Relaxed crystal structures

Y2Cu3Si (Pmm2), relaxed in r2SCAN:
{"group": "Pmm2", "cell": {"a": 3.674, "b": 4.103, "c": 7.313}, "sites": [["Y", "1a", 0, 0, 0], ["Y", "1b", 0, 0.5, 0.4968], ["Cu", "1c", 0.5, 0, 0.3355], ["Cu", "1c", 0.5, 0, 0.6717], ["Cu", "1d", 0.5, 0.5, 0.1556], ["Si", "1d", 0.5, 0.5, 0.8283]]}

CaCu9Si2 (I41/amd), relaxed in r2SCAN:
{"group": "I4_1/amd", "origin": 2, "cell": {"a": 9.984, "c": 6.385}, "sites": [["Ca", "4a", 0, 0.75, 0.125], ["Cu", "4b", 0, 0.25, 0.375], ["Cu", "32i", 0.1229, 0.044, 0.1886], ["Si", "8d", 0, 0, 0.5]]}

SrCu9Si2 (I41/amd), relaxed in r2SCAN:
{"group": "I4_1/amd", "origin": 2, "cell": {"a": 10.097, "c": 6.438}, "sites": [["Sr", "4a", 0, 0.75, 0.125], ["Cu", "4b", 0, 0.25, 0.375], ["Cu", "32i", 0.1241, 0.0434, 0.1926], ["Si", "8d", 0, 0, 0.5]]}
